Relaxed point defects in Al7S6As3 (F222)

Each is one defect in a periodic cell, named by the atoms that it adds and removes. Nearby atoms may have rearranged, and its site needn't be the most stable one. Unless it was free, the lattice is the bulk crystal's, which may come from another functional.

Be in place of one Al atom (Al20As9BeS18, charge +1), loosely relaxed in HSE06:
48
Lattice="8.0987 0 -7.9547 -8.0987 0 -7.9547 0 8.1105 -7.9547" pbc="T T T"
As 1.275 6.828 -19.875
Al 0.036 2.7 -18.499
Al -0.216 8.059 -18.476
Al 2.704 5.582 -18.383
Al 5.434 7.99 -18.292
S -1.566 6.678 -17.157
S 1.28 4.113 -17.142
S 4.034 6.8 -17.098
Al -0.127 5.421 -15.935
S 4.061 4.024 -14.803
S 1.315 6.693 -14.728
S 6.761 6.772 -14.718
S 1.271 1.406 -14.587
S -1.539 4.21 -14.625
S -3.987 7.589 -13.828
Al 2.782 5.267 -13.493
Al -0.194 2.736 -13.365
Be 2.23 0.086 -13.299
Al -2.745 5.619 -13.118
As 4.313 1.104 -12.16
As 1.351 3.976 -12.024
As 6.762 4.005 -12.032
As 4.005 6.696 -11.986
As -1.531 1.387 -11.92
As -4.135 4.131 -11.886
As -1.17 6.799 -11.799
Al 2.641 2.472 -10.693
Al 5.258 5.19 -10.591
Al -5.251 0.056 -10.444
Al -2.849 2.697 -10.402
Al 0.152 5.345 -10.435
S 4.152 3.565 -9.512
S 1.306 1.213 -9.266
S 6.812 1.361 -9.168
S -1.289 4.051 -9.168
S -4.067 1.369 -9.128
S 1.465 6.761 -9.117
Al 0.101 2.684 -8.019
Al -8.045 0.01 -7.932
S -1.235 1.325 -6.799
S 4.039 1.342 -6.788
S 1.427 4.054 -6.771
Al -2.703 2.767 -5.632
Al 5.268 0.043 -5.489
Al 2.838 2.644 -5.477
Al 0.026 5.415 -5.451
Al 0.101 0.009 -5.409
As 1.458 1.35 -3.977

Be in place of one Al atom (Al20As9BeS18, atomic moments summing to 0.6 μB), relaxed in HSE06:
48
Lattice="8.0987 0 -7.9547 -8.0987 0 -7.9547 0 8.1105 -7.9547" pbc="T T T"
As 1.447 6.807 -19.929
Al -0.004 2.684 -18.475
Al -0.003 8.104 -18.499
Al 2.789 5.485 -18.413
Al 5.288 8.046 -18.399
S 1.341 4.058 -17.166
S -1.362 6.743 -17.162
S 4.057 6.741 -17.114
Al -0.015 5.395 -15.932
S -1.365 4.092 -14.671
S 4.04 4.054 -14.722
S 1.331 6.728 -14.683
S 6.755 6.773 -14.693
S 1.371 1.275 -14.616
S -4.168 6.856 -14.567
Be -5.367 8.049 -13.461
Al 0.007 2.677 -13.38
Al 2.775 5.312 -13.411
Al -2.822 5.514 -13.395
Al 0.001 8.099 -13.348
As 3.962 1.259 -11.981
As 6.707 4.044 -11.952
As -1.393 1.37 -11.937
As 1.369 4.021 -11.933
As -4.063 4.051 -11.945
As 4.043 6.745 -11.948
As -1.389 6.774 -11.921
Al -2.807 2.632 -10.451
Al 2.785 2.738 -10.461
Al 5.294 5.323 -10.457
Al 0.001 5.398 -10.521
Al -5.301 0.048 -10.439
S 1.336 1.34 -9.196
S 6.751 1.34 -9.186
S -4.059 1.351 -9.162
S -1.363 4.049 -9.195
S 4.059 4.016 -9.178
S 1.355 6.746 -9.189
Al -0.012 2.696 -7.984
Al -8.067 0.01 -7.95
S 4.045 1.335 -6.759
S -1.352 1.349 -6.732
S 1.342 4.026 -6.733
Al 5.309 0.069 -5.459
Al 2.792 2.61 -5.462
Al -2.845 2.726 -5.495
Al 0.021 5.429 -5.425
As 1.391 1.325 -3.975

Be in place of one Al atom (Al20As9BeS18, charge -1), relaxed in HSE06:
48
Lattice="8.0987 0 -7.9547 -8.0987 0 -7.9547 0 8.1105 -7.9547" pbc="T T T"
As 1.437 6.815 -19.969
Al -0.014 2.7 -18.461
Al 0.02 8.079 -18.515
Al 2.754 5.515 -18.444
Al 5.262 8.073 -18.433
S 1.335 4.077 -17.154
S -1.354 6.745 -17.162
S 4.049 6.747 -17.138
Al 0.022 0.019 -15.871
Al -0.021 5.401 -15.911
S -1.364 4.095 -14.652
S 4.067 4.077 -14.7
S 1.337 6.734 -14.669
S 6.741 6.772 -14.671
S 1.371 1.278 -14.605
S -4.15 6.856 -14.61
Al 0.014 2.672 -13.384
Al 5.256 2.741 -13.386
Al 2.782 5.315 -13.399
Al -2.866 5.555 -13.427
Be -5.318 8.004 -13.375
Al -0.014 8.106 -13.345
As 3.958 1.264 -12.02
As -1.389 1.365 -11.932
As 1.369 4.029 -11.929
As -4.062 4.07 -11.941
As 6.707 4.051 -11.94
As -1.403 6.773 -11.926
As 4.041 6.753 -11.928
Al -2.81 2.642 -10.463
Al 2.823 2.727 -10.493
Al -0.007 5.412 -10.526
Al -5.307 0.062 -10.43
Al 5.299 5.32 -10.447
S 6.751 1.332 -9.187
S -4.055 1.364 -9.163
S 1.337 1.354 -9.208
S -1.353 4.043 -9.196
S 4.033 4.036 -9.177
S 1.337 6.767 -9.187
Al -0.005 2.691 -7.968
S 4.029 1.334 -6.748
S -1.352 1.365 -6.717
S 1.336 4.023 -6.716
Al 5.302 0.074 -5.448
Al 2.789 2.625 -5.447
Al 0.015 5.426 -5.376
As 1.379 1.336 -3.967
